Relaxed point defects in SrHfN2 (P4/nmm)

Each is one defect in a periodic cell, named by the atoms that it adds and removes. Nearby atoms may have rearranged, and its site needn't be the most stable one. Unless it was free, the lattice is the bulk crystal's, which may come from another functional.

One N vacancy (Hf16N31Sr16), relaxed in r2SCAN:
63
Lattice="-8.0543 -8.0543 0 8.0543 -8.0543 0 0 8.0543 8.2176" pbc="T T T"
Sr -1.122 -12.973 1.167
Sr -4.919 -9.176 1.167
Sr -0.989 -9.043 1.182
Sr 3.002 -9.043 1.182
Sr -0.989 -5.052 1.182
Sr 3.002 -5.052 1.182
Sr -4.919 -4.919 1.167
Sr -1.122 -1.122 1.167
N -3.02 -11.075 1.361
N 1.007 -11.082 1.363
N -3.027 -7.048 1.363
N 1.007 -7.048 1.357
N 5.041 -7.048 1.363
N -3.02 -3.02 1.361
N 1.007 -3.014 1.363
Hf 1.007 -11.083 3.357
Hf -3.029 -7.048 3.357
Hf 1.007 -7.048 3.351
Hf 5.042 -7.048 3.357
Hf -3.02 -3.02 3.365
Hf 1.007 -3.012 3.357
Hf 5.034 -3.02 3.365
Hf 1.007 1.007 3.472
N 1.007 -9.064 4.101
N -1.009 -7.048 4.101
N 3.023 -7.048 4.101
N -3.022 -5.033 4.11
N 1.007 -5.031 4.101
N 5.036 -5.033 4.11
N -5.033 -3.022 4.11
N -1.007 -3.018 4.11
N 3.021 -3.018 4.11
N 7.047 -3.022 4.11
N -3.018 -1.007 4.11
N 1.007 -0.993 4.136
N 5.032 -1.007 4.11
N -0.993 1.007 4.136
N 3.007 1.007 4.136
N 1.007 3.007 4.136
Hf -1.004 -9.058 4.864
Hf -5.028 -5.028 4.883
Hf -1.004 -5.037 4.864
Hf 3.017 -5.037 4.864
Hf -5.037 -1.004 4.864
Hf -1.013 -1.013 4.883
Hf 3.026 -1.013 4.883
Hf -1.013 3.026 4.883
N -0.987 -5.054 6.864
N 3 -5.054 6.864
N -5.054 -0.987 6.864
N -1.022 -1.022 6.875
N 3.035 -1.022 6.875
N 7.068 -0.987 6.864
N -1.022 3.035 6.875
N 3.035 3.035 6.875
Sr 1.007 -7.048 7.006
Sr -3.02 -3.02 7.014
Sr 1.007 -3.029 7.048
Sr 5.034 -3.02 7.014
Sr -3.029 1.007 7.048
Sr 5.043 1.007 7.048
Sr 1.007 5.043 7.048
Sr 1.007 1.007 7.051
